Relaxed structures: ZrSSe on BiBrTe

In the stack, the two sheets are strained by up to about 3% to share a cell.

The stack (Bi3Br3S4Se4Te3Zr4), relaxed in r2SCAN+rVV10:
21
Lattice="7.4425 0 0 3.7212 6.4454 0 0 0 24.1261" pbc="T T F"
Br 2.481 0.003 7.004
Br 6.201 2.146 7.004
Br 2.485 4.296 7.004
Bi 0 0.001 8.826
Bi 3.723 2.148 8.826
Bi 7.444 4.297 8.826
Te 8.678 2.154 10.577
Te 4.971 4.296 10.57
Te 8.681 6.441 10.579
Se 2.175 1.24 14.116
Se 5.894 1.248 14.111
Se 4.024 4.468 14.124
Se 7.751 4.466 14.104
Zr 0.31 0.171 15.738
Zr 4.032 0.169 15.742
Zr 2.169 3.392 15.74
Zr 5.892 3.393 15.741
S 4.03 2.317 17.133
S 7.75 2.319 17.134
S 5.891 5.541 17.133
S 9.61 5.541 17.134
